Relaxed structures: amorphous As38Te33Se29

A learned potential made each cell by melting and quenching, and DFT then relaxed it at 0 K.

A cell of the glass, with its volume free (38 As, 29 Se and 33 Te atoms), relaxed in r2SCAN+rVV10:
100
Lattice="14.4925 0 0 0 14.4925 0 0 0 14.4925" pbc="T T T"
As 1.897 8.34 0.075
As 7.603 2.753 0.256
Te 0.466 12.26 0.353
Se 5.163 6.761 0.463
Se 8.483 0.491 0.741
Se 9.297 11.179 0.772
Te 10.887 4.357 0.983
Te 4.291 4.424 1.12
Te 0.107 9.721 1.429
Te 11.874 1.717 1.489
Te 0.855 5.059 1.75
Te 12.363 12.929 1.684
Te 1.568 1.306 1.924
As 9.23 7.702 1.885
As 4.002 12.431 2.064
As 7.975 5.674 2.569
As 7.235 9.016 2.637
As 9.428 1.352 2.771
Se 5.797 1.08 2.894
As 6.276 13.196 2.866
As 3 5.365 3.243
As 13.991 2.204 3.294
Te 3.94 10.126 3.327
Te 13.398 5.942 3.553
Te 2.326 13.697 3.647
Se 6.391 7.041 3.795
Se 9.668 13.681 3.752
Se 12.035 9.781 4.025
Te 9.743 4.885 4.401
As 0.705 7.636 4.415
Se 3.043 3.407 4.667
Te 8.192 10.338 4.69
Te 13.763 0.068 4.759
As 10.125 8.604 4.968
As 4.967 0.785 5.171
Se 0.536 11.081 5.327
Se 6.004 13.07 5.266
As 6.35 4.095 5.37
As 2.642 9.95 5.626
As 13.65 9.113 5.729
Se 10.824 1.986 5.982
As 9.516 14.407 6.073
Se 3.766 6.687 6.31
Se 6.779 1.95 6.391
As 1.359 6.288 6.418
As 4.258 4.342 6.685
Te 8.183 5.419 6.69
Se 11.126 12.719 6.794
As 12.803 1.069 7.092
Se 14.017 3.186 7.123
Se 3.902 11.363 7.198
Te 11.869 6.511 7.289
As 10.908 8.936 7.362
Te 1.125 13.808 7.457
As 2.712 1.426 7.872
Se 1.02 8.032 8.035
As 8.29 10.876 8.138
Se 8.91 8.587 8.646
Te 6.496 13.614 8.819
As 0.846 2.531 9.039
As 10.295 12.138 9.013
Te 9.811 3.485 9.089
As 13.631 7.041 9.238
Se 1.868 4.716 9.324
Te 5.035 7.824 9.254
Te 5.925 5.162 9.381
Te 2.98 10.626 9.429
As 9.01 14.239 9.376
Te 0.816 12.469 9.813
Se 3.723 0.814 9.948
As 6.636 11.256 9.906
Te 12.854 9.406 9.976
Te 11.58 1.607 10.178
Te 7.569 2.599 10.721
As 3.713 4.133 10.764
Se 13.021 3.625 11.016
As 1.861 0.522 11.543
Se 6.15 8.366 11.556
As 8.46 11.539 11.629
Te 11.21 6.65 11.732
Se 8.686 13.926 11.707
Se 3.336 6.12 12.011
Te 0.174 8.752 12.261
Te 13.466 14.366 12.543
As 5.658 6.196 12.595
As 9.585 8.585 12.571
Se 0.144 5.411 12.724
Se 11.957 11.31 12.693
As 1.925 11.435 12.658
Se 1.881 2.651 12.845
Te 9.317 3.607 12.968
Te 3.481 13.585 13.04
Te 5.675 2.23 13.093
As 13.966 3.009 13.142
As 13.027 6.977 13.57
Se 3.451 9.966 13.805
As 11.341 13.386 13.777
Te 7.145 11.183 13.852
Se 8.327 7.316 14.172
As 11.016 9.734 14.275

A cell of the glass, with its volume free (38 As, 29 Se and 33 Te atoms), relaxed in r2SCAN+rVV10:
100
Lattice="14.6478 0 0 0 14.6478 0 0 0 14.6478" pbc="T T T"
Se 11.518 4.293 0.034
As 8.518 2.883 0.206
Te 9.618 8.793 0.248
Te 4.902 6.003 0.333
Se 2.14 3.043 0.389
As 13.658 5.402 0.364
As 2.312 5.495 0.414
As 13.537 9.535 0.504
Se 6.203 2.328 0.595
Se 4.631 10.541 1.347
As 6.758 13.627 1.327
Se 1.079 8.903 1.427
Te 8.219 5.241 1.497
As 12.442 2.724 1.72
As 5.847 4.25 2.043
Se 8.132 11.754 1.968
Se 12.687 6.872 2.105
Se 10.521 1.433 2.306
Te 13.306 12.962 2.602
Te 12.31 10.414 2.699
Te 3.417 13.677 3.018
As 6.225 10.856 3.166
Te 3.577 1.814 3.319
As 0.855 5.36 3.287
As 14.633 7.742 3.264
Se 7.284 8.665 3.271
Se 13.809 1.259 4.188
As 11.551 0.391 4.33
Te 7.531 1.087 4.269
Te 3.27 5.398 4.332
Te 3.124 8.754 4.735
Se 1.882 11.082 4.743
Te 9.944 5.746 4.848
As 0.044 13.703 4.836
As 13.991 4.894 5.266
As 5.144 1.381 5.399
As 7.779 4.397 5.421
As 4.508 13.611 5.447
Te 9.191 11.214 5.515
As 7.821 8.926 5.573
Se 10.937 2.022 6
Se 12.272 8.127 6.138
Se 6.314 6.22 6.212
Se 0.82 3.357 6.365
Te 5.199 9.39 6.446
As 8.848 1.022 6.595
As 14.423 7.057 6.56
Se 13.237 13.504 6.69
As 2.412 5.084 6.833
As 2.119 11.45 7.116
Te 2.476 14.082 7.071
As 10.551 6.815 7.183
Te 8.246 3.336 7.783
Se 6.373 12.156 7.839
As 4.271 3.751 7.862
Te 14.293 11.323 7.98
As 12.002 4.943 8.101
Te 10.094 10.948 8.107
As 6.351 14.5 8.443
As 7.089 6.26 8.48
Se 13.908 6.26 8.73
Se 2.532 7.448 9.072
As 4.774 5.797 9.157
Se 13.175 2.188 9.327
Te 6.691 8.779 9.373
Te 2.431 3.054 9.605
As 7.977 11.714 9.6
As 3.499 9.544 9.769
Te 0.841 9.331 9.972
Se 8.19 14.131 9.955
As 4.365 14.634 9.984
As 14.582 0.407 10.117
Se 11.147 5.039 10.346
Te 10.723 8.753 10.628
Te 12.412 13.869 10.942
Se 4.649 12.445 11.002
Se 5.77 1.537 11.23
As 8.326 7.793 11.293
As 12.174 3.073 11.362
Se 10.064 1.837 11.532
Se 5.031 5.229 11.474
As 12.942 11.437 11.721
As 3.952 3.06 11.761
Se 1.205 1.193 12.068
Se 4.238 9.188 12.062
As 2.584 12.802 12.181
Te 8.525 3.699 12.324
Te 10.401 11.401 12.461
Te 1.839 6.092 12.555
Se 13.973 6.738 13.045
Te 10.784 7.17 13.071
Te 7.363 9.27 13.245
Te 2.256 10.379 13.212
As 0.252 2.945 13.534
Te 8.151 14.457 13.844
Te 14.113 11.935 14.086
Te 3.572 14.07 14.302
As 5.43 12.206 14.424
Te 10.559 13.349 14.547
Te 13.492 1.062 14.633

A cell of the glass, with its volume free (38 As, 29 Se and 33 Te atoms), relaxed in r2SCAN+rVV10:
100
Lattice="14.5603 0 0 0 14.5603 0 0 0 14.5603" pbc="T T T"
Se 13.162 0.228 0.201
Te 9.82 4.842 0.168
Se 0.777 7.568 0.306
Te 2.812 11.802 0.337
Se 4.799 7.012 0.594
Te 10.957 11.956 0.608
As 7.177 6.131 0.736
Te 13.485 11.056 1.177
Se 9.268 1.206 1.422
Se 6.469 3.917 1.377
Te 0.979 3.928 1.683
Se 11.871 7.255 1.775
Te 4.898 13.916 1.838
As 8.723 3.465 2.143
As 9.335 9.277 2.241
Te 2.851 1.3 2.314
Se 11.937 3.371 2.381
Se 3.985 10.01 2.595
As 11.327 1.04 2.715
As 3.002 4.966 3.049
Se 7.87 11.092 3.05
Te 7.824 7.417 3.439
As 13.301 8.419 3.355
Se 1.784 6.993 3.47
As 1.542 10.943 3.698
Te 13.704 12.294 3.683
As 13.918 3.682 3.777
As 4.765 11.909 3.76
As 10.014 6.092 4.194
Te 6.532 14.439 4.192
Te 14.271 1.176 4.525
Te 6.017 2.508 4.701
Te 11.586 9.894 4.779
Se 2.706 12.744 4.759
As 10.12 1.198 4.933
As 3.508 1.729 4.867
Se 10.352 13.366 4.867
As 2.263 3.86 5.132
Se 5.466 5.664 5.227
Se 13.169 6.795 5.233
As 3.101 8.099 5.178
As 8.134 10.392 5.356
Se 1.251 9.571 5.703
Se 8.998 4.575 5.791
As 11.017 7.573 5.96
Se 5.789 10.31 6.152
Te 12.268 1.962 6.325
As 8.643 12.623 6.418
As 7.403 6.118 6.726
As 3.826 4.842 6.795
Se 2.54 6.825 7.187
As 12.655 13.481 7.604
Te 8.404 0.974 7.916
Se 4.95 13.618 7.922
Te 10.117 11.342 8.18
Te 0.391 0.112 8.298
Te 12.752 5.334 8.344
As 6.051 11.472 8.275
Te 13.488 11.083 8.368
Te 0.588 3.929 8.58
Se 6.8 4.777 8.621
Te 1.431 12.195 8.897
Te 9.551 3.022 9.303
As 9.94 6.788 9.275
Se 0.56 8.449 9.303
Te 4.233 9.728 9.283
Te 7.9 8.477 9.367
As 6.319 0.324 9.471
As 11.582 8.629 9.477
As 11.13 13.795 9.594
As 6.146 6.675 10.049
Te 12.018 1.831 10.124
As 13.368 7.083 10.254
Se 7.325 13.21 10.836
Te 2.341 7.421 10.851
Te 1.073 3.947 11.263
Se 3.543 0.857 11.365
Te 12.629 12.655 11.47
As 4.237 10.928 11.642
As 10.784 9.098 11.843
As 0.068 1.592 11.856
Te 10.459 6.441 11.856
As 5.042 2.659 11.969
Se 6.281 9.736 12.216
Te 6.985 5.532 12.367
Te 11.03 2.847 12.69
As 5.934 13.758 12.783
Se 12.951 9.197 12.922
Te 2.394 9.408 12.896
Se 1.561 12.948 12.859
As 4.418 6.01 13.049
As 1.999 0.699 13.238
Se 6.701 1.423 13.291
As 11.341 13.925 13.422
Se 3.769 3.754 13.73
As 13.406 2.454 13.838
As 13.21 7.095 14.182
Se 8.473 8.955 14.531
As 6.434 10.269 14.549
Te 7.661 12.69 14.479

A cell of the glass, with its volume free (38 As, 29 Se and 33 Te atoms), relaxed in r2SCAN+rVV10:
100
Lattice="14.6186 0 0 0 14.6186 0 0 0 14.6186" pbc="T T T"
Te 3.379 12.522 0.053
Se 4.886 1.209 0.451
Se 6.682 4.047 0.557
As 0.448 4.876 0.678
As 3.895 6.93 0.757
Se 2.47 8.927 1.031
Se 9.354 11.558 0.997
Se 13.246 10.299 1.051
As 11.278 7.08 1.247
Se 0.22 13.533 1.362
As 1.322 1.013 1.503
As 8.484 9.362 1.463
As 12.509 2.843 1.563
As 13.497 8.068 1.829
As 4.079 10.509 1.849
As 7.564 5.883 1.864
As 3.533 14.461 1.898
Se 10.193 3.302 1.959
As 5.878 2.518 2.248
Te 2.603 5.164 2.209
As 12.523 14.076 2.15
Se 13.643 4.694 2.631
As 6.616 13.544 2.742
Se 7.775 1.04 2.767
Te 5.444 7.129 2.895
Se 10.087 8.309 2.975
As 8.588 12.15 3.266
Se 13.039 1.402 3.426
Se 7.135 10.198 3.392
As 10.289 4.792 3.865
Te 2.91 11.567 3.943
Se 7.852 4.777 3.992
Te 12.38 12.367 4.148
Se 1.763 7.797 4.204
As 1.07 9.934 5
Te 2.831 1.747 5.125
Te 5.788 13.202 5.218
Te 10.251 13.765 5.317
Te 4.324 4.037 5.468
As 0.345 6.353 5.528
Te 12.647 7.536 5.504
Se 10.8 3.303 5.719
Te 7.384 0.72 6.214
Te 0.599 2.881 6.497
Te 4.75 9.823 6.558
Te 8.837 9.45 6.653
Te 12.734 10.05 6.845
Te 8.661 6.609 6.912
Te 12.352 0.597 7.046
As 5.986 6.44 7.166
As 2.195 9.905 7.229
Te 8.783 3.449 7.318
Se 2.035 12.319 7.383
Te 1.787 6.742 7.82
As 0.316 0.704 8.04
Te 4.338 3.267 8.183
Te 11.749 12.894 8.448
As 10.691 9.782 8.541
Se 4.428 14.542 8.533
Se 13.513 4.621 8.566
As 5.693 8.434 8.58
Se 7.453 12.291 8.601
As 6.89 0.019 8.714
As 1.326 4.368 8.877
As 6.239 4.851 9.048
As 3.801 12.259 9.021
Se 11.332 7.607 9.327
As 9.122 6.777 9.638
As 14.004 12.904 9.815
Se 9.723 4.431 9.915
As 3.762 7.748 9.896
Te 14.275 10.286 9.96
As 12.908 3.109 10.349
Te 0.463 1.625 10.486
Se 9.791 1.099 10.723
As 4.829 5.844 10.901
As 8.163 12.26 10.921
Se 8.486 9.903 11.233
Te 2.461 13.005 11.222
Te 4.124 1.942 11.447
Te 6.71 2.8 11.607
Se 5.802 12.459 11.593
As 6.152 9.307 11.689
Te 1.664 5.162 11.957
Te 1.48 10.581 12.087
As 8.055 0.582 12.325
Te 13.352 4.857 12.301
Te 13.239 13.607 12.26
Te 6.835 6.887 12.421
As 11.108 1.964 12.562
Te 10.316 4.545 12.614
Se 11.511 11.824 12.784
As 2.95 3.281 13.437
As 12.763 9.826 13.36
Se 1.364 1.462 13.707
Te 10.526 8.389 13.729
As 6.035 12.294 13.985
Se 6.025 9.872 14.072
Se 9.538 1.044 14.17
Se 14.614 7.12 14.489

A cell of the glass, with its volume free (38 As, 29 Se and 33 Te atoms), relaxed in r2SCAN+rVV10:
100
Lattice="14.7744 0 0 0 14.7744 0 0 0 14.7744" pbc="T T T"
As 7.474 7.472 0.114
Se 4.778 11.281 0.283
As 0.264 0.817 0.431
Se 11.557 6.02 0.471
As 2.615 12.385 0.58
Te 11.869 1.918 0.736
As 3.884 9.007 0.766
Te 4.785 1.759 0.898
Se 9.09 12.789 0.93
As 7.074 14.119 1.289
Se 14.551 8.135 1.353
Se 3.118 3.601 1.458
Se 10.611 9.648 1.586
As 8.367 10.619 1.67
As 13.524 5.92 1.867
Te 13.772 11.841 1.923
As 6.768 3.128 2.016
Te 5.779 7.74 2.101
Te 8.291 1.112 2.767
Se 2.868 9.84 2.783
Te 5.521 12.805 3.051
As 11.511 11.252 3.183
As 0.936 8.541 3.424
As 10.571 4.279 3.644
Se 8.26 5.653 3.625
Se 1.723 6.279 3.664
Te 13.233 2.98 3.772
As 2.736 3.456 3.835
Te 11.886 6.606 3.837
Se 3.626 1.283 4.194
Se 4.634 4.677 4.746
Te 12.885 9.75 4.824
Te 14.541 14.743 4.998
As 2.701 12.498 5.145
As 8.73 7.345 5.159
Te 8.703 11.332 5.151
As 3.269 6.502 5.525
Te 6.011 14.235 5.454
Te 13.763 4.629 5.933
As 0.373 12.366 6.067
Te 10.374 13.243 6.132
As 10.58 4.013 6.156
Se 6.553 7.276 6.311
Te 3.61 10.302 6.378
As 2.741 1.397 6.459
Se 8.424 2.944 6.673
Se 10.133 6.281 6.863
Se 1.233 9.345 6.894
As 11.287 9.576 6.935
Te 6.577 11.775 6.867
Te 12.786 0.698 7.011
As 3.633 13.906 6.95
Se 1.941 5.319 7.203
Te 4.812 2.437 7.848
Te 14.088 2.802 8.116
Te 7.331 8.949 8.082
Te 11.897 11.842 8.057
Te 12.955 8.062 8.319
Te 1.03 13.061 8.505
As 9.514 3.008 8.848
As 1.565 10.426 8.999
As 3.319 5.616 9.182
Se 10 0.77 9.487
As 7.777 14.651 9.776
Se 1.557 7.173 9.907
As 5.437 8.69 9.893
Te 4.846 12.77 10.019
Te 3.452 1.743 10.135
Te 13.953 9.894 10.108
As 1.869 3.868 10.222
Se 7.716 3.52 10.399
Se 10.301 10.187 10.892
Te 6.378 10.811 11.143
Se 6.974 7.344 11.189
As 6.969 1.527 11.469
Te 10.725 12.597 11.591
As 2.697 12.825 11.567
Te 13.031 0.54 11.803
As 8.255 13.408 11.939
Se 2.75 10.494 12.117
As 13.737 3 12.206
Se 11.484 3.823 12.191
Se 10.181 6.976 12.153
Te 1.443 7.136 12.478
Te 2.499 4.567 12.683
As 12.245 5.997 12.902
Se 8.662 0.733 13.088
As 10.528 9.187 13.1
Se 14.516 12.265 13.091
As 5.662 7.1 13.207
Se 1.887 0.908 13.424
Te 5.737 4.497 13.428
Se 12.948 9.142 13.453
As 3.537 13.909 13.655
As 1.32 10.676 14.009
Se 7.589 9.851 14.287
As 12.593 11.394 14.338
As 12.915 14.579 14.321
As 14.086 3.049 14.72
Te 8.173 3.908 14.679

A cell of the glass, with its volume free (38 As, 29 Se and 33 Te atoms), relaxed in r2SCAN+rVV10:
100
Lattice="14.6724 0 0 0 14.6724 0 0 0 14.6724" pbc="T T T"
As 14.012 6.024 0.143
As 6.309 6.963 0.289
Te 3.291 1.42 0.543
Te 9.635 1.413 0.492
Te 5.622 9.482 0.544
Se 1.325 4.683 0.611
As 5.907 0.816 0.742
As 5.593 12.986 0.652
Se 11.375 3.03 1.426
As 8.032 10.063 1.43
As 2.807 6.278 1.61
As 1.044 13.123 1.8
As 7.61 12.47 2.03
Se 14.627 1.587 2.112
Te 13.672 9.472 2.247
As 9.7 4.48 2.43
As 4.408 4.586 2.551
Se 6.201 6.189 2.607
Se 10.956 6.534 2.681
Se 2.613 11.507 2.715
As 2.112 0.526 2.775
As 4.311 13.199 2.774
Se 6.035 1.181 3.115
As 11.362 12.666 3.214
Te 11.139 10.031 3.325
As 13.119 0.842 3.811
Se 14.118 5.579 3.911
Te 7.906 9.063 3.863
Te 8.586 0.894 3.972
As 5.441 9.919 4.091
As 6.21 12.304 4.099
Te 13.751 12.97 4.329
Te 0.333 9.299 4.615
Te 10.36 3.35 4.747
As 12.004 6.211 4.874
As 4.322 4.86 5.042
Te 3.252 7.248 5.224
Te 9.777 13.277 5.203
Te 2.254 3.219 5.329
As 12.423 8.547 5.8
As 0.484 5.076 6.041
Se 3.597 13.722 5.996
Te 14.201 1.187 6.188
Te 8.409 4.397 6.393
Se 5.485 1.923 6.535
Se 5.373 10.182 6.494
Se 13.459 3.534 6.885
Se 10.017 8.424 6.908
As 2.58 11.768 6.991
As 7.795 1.899 7.212
As 4.396 8.156 7.457
Se 6.493 7.006 7.617
Se 7.027 13.626 7.585
As 14.119 10.884 7.734
As 4.785 -0.001 7.891
Te 13.457 7.19 7.869
Se 0.667 12.916 8.009
Te 11.707 11.944 8.191
Se 3.843 4.625 8.648
Se 1.838 1.484 8.775
As 11.134 8.165 8.986
As 1.565 3.899 9.11
Te 12.456 0.031 9.173
Te 3.947 11.663 9.241
As 8.364 12.968 9.476
Se 7.618 2.679 9.551
Se 0.457 9.645 9.588
As 7.138 10.814 9.737
Se 10.041 6.179 9.85
As 6.749 6.08 9.858
As 5.377 2.108 10.142
Se 13.17 2.284 10.615
As 4.408 5.738 10.687
As 1.684 11.411 10.745
Te 8.927 9.349 10.951
Te 1.961 0.33 11.066
Te 11.237 11.548 11.131
Se 6.724 7.933 11.402
As 11.197 14.176 11.394
Se 5.383 0.046 11.531
Se 1.554 4.211 11.493
As 13.972 5.103 11.462
Te 3.159 9.481 11.82
As 7.563 13.796 11.756
Te 6.224 11.515 12.141
Te 5.067 3.633 12.228
As 10.778 5.998 12.199
As 14.576 1.474 12.35
Te 9.492 2.145 12.511
Se 14.51 7.148 12.737
Te 8.537 4.705 12.765
Te 13.052 14.185 13.287
Se 13.125 4.134 13.525
Te 0.105 11.422 13.527
Se 9.936 7.521 13.912
Te 11.837 9.277 13.922
Te 10.451 11.64 14.02
Te 2.085 13.489 13.993
Se 4.12 6.333 14.213
Te 1.889 9.374 14.277
